Relaxed surfaces of Ca3Sn5 (Cmcm)

Miller indices refer to the conventional cell with roughly a = 10.3 Å, b = 8.3 Å, c = 10.6 Å. A slab's termination, or an adsorbate's site, needn't be the most stable one. Unless it was free, the lattice is the bulk crystal's, which may come from another functional.

A (111) slab (12 Ca and 20 Sn atoms), relaxed in r2SCAN:
32
Lattice="6.6369 0 0 1.4268 12.3639 0 0 0 24.8538" pbc="T T F"
Ca 4.46 3.602 7.916
Sn 1.174 3.245 8.054
Sn 2.669 9.338 8.137
Sn 6.133 0.731 8.243
Ca 0.889 6.574 8.29
Ca 2.769 0.004 8.735
Sn 4.171 6.721 8.662
Sn 5.682 9.329 8.719
Sn 6.239 4.48 10.521
Sn 4.608 1.859 10.744
Sn 0.965 1.781 10.773
Ca 7.651 11.019 10.842
Sn 2.497 7.882 10.862
Sn 4.3 10.258 11.207
Ca 2.86 4.616 11.294
Ca 5.986 7.332 11.778
Ca 3.007 0.406 13.075
Ca 6.133 3.122 13.56
Sn 6.12 9.844 13.646
Ca 2.769 9.083 14.012
Sn 7.923 12.22 13.992
Sn 4.385 5.879 14.11
Sn 1.391 5.957 14.08
Sn 2.754 3.258 14.333
Ca 6.225 7.734 16.119
Sn 4.738 10.773 16.135
Sn 4.823 1.017 16.192
Ca 1.468 1.164 16.564
Sn 2.86 7.007 16.611
Sn 7.751 10.764 16.716
Sn 1.183 4.493 16.8
Ca 4.534 4.136 16.937

A (110) slab (12 Ca and 20 Sn atoms), relaxed in r2SCAN:
32
Lattice="6.6369 0 0 0 10.5288 0 0 0 27.5592" pbc="T T F"
Sn 2.827 2.632 7.36
Sn 5.734 2.632 7.823
Ca 0.955 0.226 8.863
Ca 0.955 5.038 8.863
Sn 4.216 0.482 9.157
Sn 4.216 4.783 9.157
Ca 4.43 7.897 9.901
Sn 1.203 7.897 10.374
Sn 2.534 2.632 10.468
Ca 5.951 2.632 11.457
Sn 6.186 5.75 11.801
Sn 6.186 10.043 11.801
Ca 2.826 0.011 12.456
Ca 2.826 5.253 12.456
Sn 4.595 7.897 13.312
Sn 0.983 7.897 13.493
Sn 1.373 2.632 14.066
Sn 4.398 2.632 14.247
Ca 6.168 5.276 15.104
Ca 6.168 10.517 15.104
Sn 2.808 0.485 15.758
Sn 2.808 4.779 15.758
Ca 3.042 7.897 16.102
Sn 6.46 7.897 17.092
Sn 1.154 2.632 17.185
Ca 4.563 2.632 17.658
Sn 4.777 5.746 18.402
Sn 4.777 10.047 18.402
Ca 1.401 5.49 18.696
Ca 1.401 10.303 18.696
Sn 3.259 7.897 19.736
Sn 6.167 7.897 20.199

A (001) slab (6 Ca and 10 Sn atoms), relaxed in r2SCAN with the first 8 atoms held:
16
Lattice="6.6369 0 0 -1.4268 6.4817 0 0 0 23.4244" pbc="T T F"
Sn 0.986 1.227 9.634
Ca 4.237 1.929 10.142
Ca 0.973 4.552 10.142
Sn 4.224 5.255 10.65
Ca 0.734 0.913 12.774
Sn 2.776 3.453 12.774
Sn 5.784 3.776 12.774
Sn 2.444 6.461 12.774
Sn 2.059 0.033 7.143
Sn -0.41 2.018 7.143
Sn 2.322 2.889 7.497
Ca 4.286 5.332 7.458
Sn 4.425 5.505 15.126
Ca 4.364 2.051 15.284
Ca 1.065 4.703 15.284
Sn 1.037 1.29 15.936

A (221) slab (24 Ca and 40 Sn atoms), relaxed in r2SCAN with the first 26 atoms held:
64
Lattice="6.6369 0 0 1.4268 22.0325 0 0 0 28.553" pbc="T T F"
Sn 4.224 9.002 11.705
Sn 2.435 16.719 11.751
Sn 1.339 5.634 11.973
Ca 0.973 13.755 12.433
Sn 6.196 3.249 12.501
Ca 2.81 2.557 13.023
Sn 4.224 13.063 12.955
Sn 2.444 10.678 13.482
Sn 2.776 21.626 13.705
Sn 6.196 7.31 13.751
Ca 7.61 18.786 13.981
Sn 5.784 21.531 14.014
Ca 4.476 15.972 14.179
Ca 5.944 10.403 14.374
Sn 4.636 4.844 14.539
Ca 2.81 7.588 14.572
Sn 1.008 4.749 14.848
Sn 4.224 19.065 14.802
Sn 1.339 15.697 15.071
Ca 6.183 1.785 15.53
Sn 6.196 13.312 15.598
Sn 2.797 1.093 16.052
Ca 2.81 12.62 16.12
Sn 2.444 20.741 16.58
Sn 1.349 9.656 16.802
Sn 6.196 17.373 16.848
Sn 2.872 1.494 7.395
Sn 5.794 1.363 7.851
Ca 2.442 20.751 8.133
Ca 5.942 17.796 8.427
Sn 5.689 20.966 8.521
Sn 2.664 17.505 8.7
Sn 7.595 15.124 9.466
Ca 1.015 3.406 9.554
Sn 4.272 3.08 9.705
Ca 4.238 14.541 10.095
Sn 2.568 0.62 10.365
Sn 2.776 11.521 10.477
Sn 7.772 19.299 10.743
Sn 5.759 11.507 10.921
Ca 0.97 8.848 11.193
Ca 5.942 0.343 11.312
Ca 4.492 5.839 11.294
Ca 4.35 19.561 11.525
Sn 6.078 16.786 11.59
Ca 6.07 6.814 17.028
Sn 4.342 9.589 16.963
Ca 3.051 4 17.241
Ca 5.928 20.536 17.259
Ca 2.813 17.527 17.36
Sn 4.662 14.867 17.632
Sn 2.648 7.076 17.81
Sn 1.007 14.854 18.076
Sn 6.426 3.722 18.188
Ca 6.182 11.834 18.458
Sn 4.721 1.263 18.848
Ca 1.342 0.936 18.999
Sn 2.825 11.251 19.087
Sn 1.119 8.869 19.853
Sn 4.731 5.409 20.032
Ca 4.478 8.579 20.126
Ca 1.342 5.623 20.42
Sn 3.2 2.98 20.702
Sn 6.121 2.849 21.158
